Relaxed surfaces of SbO2 (Pna21)

Miller indices refer to the conventional cell with roughly a = 5.4 Å, b = 4.8 Å, c = 11.8 Å. A slab's termination, or an adsorbate's site, needn't be the most stable one. Unless it was free, the lattice is the bulk crystal's, which may come from another functional.

A (001) slab (16 O and 8 Sb atoms), relaxed in r2SCAN with the first 6 atoms held:
24
Lattice="4.8385 0 0 0 5.4576 0 0 0 26.1325" pbc="T T F"
O 4.064 1.74 11.95
O 3.193 4.469 11.95
Sb 2.602 2.605 13.066
Sb 4.656 5.333 13.066
O 3.222 0.82 14.176
O 4.036 3.548 14.176
Sb 2.396 2.936 7.678
O 0.821 2.043 8.323
O 1.802 4.695 8.261
O 3.905 0.417 9.518
O 3.35 3.092 9.472
Sb 0.057 1.983 10.125
Sb 2.399 4.827 10.138
O 0.967 3.599 10.804
O 1.472 0.883 10.895
O 0.967 1.699 15.222
O 1.433 4.436 15.319
Sb 2.36 0.58 15.998
Sb 0.018 3.194 15.987
O 3.367 2.132 16.615
O 3.889 4.916 16.661
O 1.581 0.537 17.795
O 0.626 3.336 17.859
Sb 0.017 5.089 18.447

A (110) slab (48 O and 24 Sb atoms), relaxed in r2SCAN:
72
Lattice="7.2936 0 0 0 11.8525 0 0 0 26.0232" pbc="T T F"
O 4.185 8.398 7.015
Sb 3.298 6.704 7.393
Sb 6.217 0.557 7.726
O 1.56 7.474 7.833
O 5.366 2.388 7.971
O 4.862 11.042 8.024
O 6.539 8.532 8.35
Sb 4.731 9.216 8.707
Sb 1.038 8.929 8.992
O 2.842 9.657 9.131
O 4.113 7.061 9.214
O 0.369 3.277 9.318
O 0.406 10.733 9.333
O 2.801 4.639 9.356
O 6.304 0.889 9.683
Sb 5.772 2.825 9.858
Sb 2.094 2.996 10.095
O 3.906 2.301 10.32
O 5.509 4.733 10.269
O 1.722 1.063 10.512
O 5.195 9.618 10.584
O 1.014 8.03 10.704
Sb 3.852 5.806 10.762
Sb 0.127 11.705 11.078
Sb 3.508 11.771 11.176
Sb 7.293 5.87 11.476
O 6.336 2.385 11.71
O 5.672 7.014 11.715
O 1.936 10.584 11.678
O 1.93 3.646 11.875
O 3.376 8.143 12.12
Sb 5.196 8.848 12.43
Sb 1.575 8.783 12.462
O 7.041 9.464 12.704
O 4.562 10.723 12.865
O 3.137 1.014 12.957
O 0.946 6.94 13.066
O 6.815 4.797 13.159
O 4.336 3.538 13.32
Sb 2.509 2.857 13.561
Sb 6.181 2.922 13.593
O 0.708 2.216 13.904
O 2.154 9.572 14.148
O 5.705 1.088 14.308
O 2.148 4.658 14.345
O 5.041 8.311 14.313
Sb 4.085 11.796 14.547
Sb 0.575 5.845 14.847
Sb 3.957 5.779 14.946
O 3.07 2.104 15.32
Sb 0.232 11.732 15.261
O 6.182 3.692 15.44
O 2.362 6.989 15.511
O 0.177 8.228 15.704
O 5.868 10.659 15.754
Sb 1.99 8.922 15.928
Sb 5.605 8.751 16.165
O 5.073 6.815 16.341
O 3.678 4.806 16.69
O 3.715 9.203 16.705
O 1.282 10.565 16.667
O 7.264 1.134 16.809
O 1.242 3.731 16.892
Sb 3.046 3.003 17.031
Sb 6.646 3.29 17.316
O 4.839 2.606 17.673
O 6.515 5.116 17.999
O 6.011 8.315 18.052
O 2.523 1.548 18.191
Sb 5.161 6.484 18.298
Sb 0.785 0.778 18.631
O 7.192 2.471 19.008

A (001) slab (16 O and 8 Sb atoms), relaxed in r2SCAN with the first 10 atoms held:
24
Lattice="4.8385 0 0 0 5.4576 0 0 0 24.9328" pbc="T T F"
Sb 0.183 0.124 10.757
Sb 2.237 2.853 10.757
O 0.802 1.909 11.867
O 1.617 4.638 11.867
O 3.876 0.421 13.066
O 3.382 3.15 13.066
Sb 0.005 2.017 13.738
Sb 2.414 4.746 13.738
O 1.44 0.839 14.401
O 0.98 3.568 14.401
O 1.488 2.289 6.958
O 0.931 5.018 6.958
Sb 2.315 0.698 7.761
Sb 0.104 3.427 7.761
O 3.91 1.79 8.169
O 3.348 4.519 8.169
O 1.651 0.961 9.598
O 0.769 3.69 9.598
O 4.038 1.739 15.513
O 3.22 4.467 15.513
Sb 2.741 2.549 16.822
Sb 4.516 5.278 16.822
O 3.178 0.866 17.778
O 4.08 3.595 17.778

A (010) slab (48 O and 24 Sb atoms), relaxed in r2SCAN:
72
Lattice="5.4576 0 0 0 11.8525 0 0 0 30.8494" pbc="T T F"
Sb 0.296 6.622 7.428
O 1.875 2.387 8.341
O 4.052 7.084 8.306
O 0.784 8.31 8.334
O 0.783 5.076 8.567
Sb 2.279 0.554 9.243
Sb 0.755 3.398 9.504
Sb 4.655 8.548 9.521
O 4.567 10.476 9.632
O 0.539 1.1 10.04
O 4.454 3.627 10.157
O 2.987 8.164 10.389
O 3.292 1.238 10.794
O 1.615 10.664 10.919
O 1.856 3.799 10.976
O 0.271 8.155 11.073
Sb 5.237 11.523 11.275
Sb 3.45 2.976 11.8
Sb 1.97 8.927 11.847
Sb 0.169 5.963 12.034
O 3.738 4.789 12.584
O 5.076 2.31 12.655
O 1.891 7.045 12.689
O 3.568 9.573 12.743
O 2.322 2.308 13.267
O 0.818 9.615 13.284
O 4.631 7.034 13.45
O 0.992 4.812 13.516
Sb 2.87 5.88 14.065
Sb 0.689 2.956 14.203
Sb 4.711 8.916 14.225
Sb 2.565 0 14.392
O 0.764 1.082 14.979
O 4.425 10.737 14.991
O 4.57 3.575 15.157
O 3.097 8.25 15.151
O 1.841 3.575 15.692
O 0.368 8.25 15.699
O 3.493 1.082 15.87
O 1.696 10.737 15.858
Sb 5.294 0 16.458
Sb 3.417 2.956 16.647
Sb 1.983 8.916 16.624
Sb 0.141 5.88 16.785
O 3.721 4.812 17.333
O 1.903 7.034 17.4
O 5.051 2.308 17.583
O 3.547 9.615 17.566
O 0.839 9.573 18.107
O 2.347 2.31 18.194
O 4.619 7.045 18.161
O 1.01 4.789 18.266
Sb 2.897 5.963 18.816
Sb 0.721 2.976 19.05
Sb 4.699 8.927 19.002
Sb 2.508 11.523 19.575
O 3 8.155 19.776
O 4.585 3.799 19.874
O 4.344 10.664 19.93
O 0.563 1.238 20.055
O 0.259 8.164 20.46
O 1.725 3.627 20.693
O 3.268 1.1 20.809
O 1.839 10.476 21.218
Sb 3.484 3.398 21.346
Sb 1.926 8.548 21.329
Sb 5.008 0.554 21.607
O 3.512 5.076 22.282
O 4.604 2.387 22.508
O 1.323 7.084 22.543
O 3.513 8.31 22.515
Sb 3.025 6.622 23.422

A (111) slab (48 O and 24 Sb atoms), relaxed in r2SCAN with the first 27 atoms held:
72
Lattice="7.2936 0 0 3.2099 12.3931 0 0 0 24.4062" pbc="T T F"
Sb 2.987 7.797 10.341
Sb 6.391 7.718 10.603
O 7.373 10.119 10.646
O 2.314 2.663 10.663
O 4.356 11.419 10.96
O 4.734 8.648 11.354
O 3.537 5.019 11.627
Sb 1.704 4.299 11.712
Sb 5.344 4.297 11.719
O 4.896 2.312 11.811
O 7.18 3.557 11.843
Sb 3.238 1.12 11.915
O 6.068 6.163 11.871
O 9.743 9.698 12.024
Sb 6.642 1.04 12.176
O 8.235 12.213 12.348
O 7.316 8.298 12.503
Sb 4.286 10.243 12.54
Sb 7.926 10.241 12.548
O 8.688 5.824 12.979
O 6.092 10.79 13.02
O 2.256 3.136 13.221
O 3.562 11.875 13.456
O 5.274 4.39 13.687
Sb 7.071 6.74 13.804
Sb 3.182 6.66 14.065
O 4.164 9.061 14.109
Sb 2.458 9.258 7.138
O 5.412 3.69 7.193
O 3.327 11.011 7.195
O 4.064 0.302 7.637
O 3.091 4.997 7.716
O 8.032 9.828 7.781
O 6.698 6.106 7.86
O 8.087 3.632 8.06
Sb 4.945 5.271 8.22
Sb 8.54 5.5 8.335
Sb 6.497 2.521 8.416
Sb 2.919 1.702 8.513
O 9.154 7.294 8.457
O 1.12 0.847 8.61
O 5.671 10.65 8.666
Sb 3.899 11.335 9.039
Sb 7.509 11.26 8.971
O 3.268 9.292 9.068
O 4.593 6.777 9.433
O 9.33 11.871 9.513
O 5.521 4.108 9.714
O 3.602 0.527 10.046
O 8.442 5.452 10.24
O 6.412 1.598 14.075
O 8.238 10.417 14.472
O 8.81 7.695 14.878
O 3.961 2.374 15.098
O 7.614 3.909 15.113
Sb 2.119 3.128 15.193
Sb 5.76 3.204 15.24
O 2.786 5.146 15.299
O 1.662 1.185 15.48
Sb 7.132 0.342 15.557
Sb 6.69 12.008 15.559
O 4.213 7.168 15.887
Sb 4.674 9.022 15.952
Sb 8.396 9.292 16.037
O 6.594 8.458 16.136
O 5.13 10.89 16.089
O 6.298 1.857 16.548
O 5.258 4.516 16.584
O 2.89 9.408 16.787
O 7.762 10.879 16.935
O 2.443 3.451 17.105
Sb 3.529 5.085 17.226
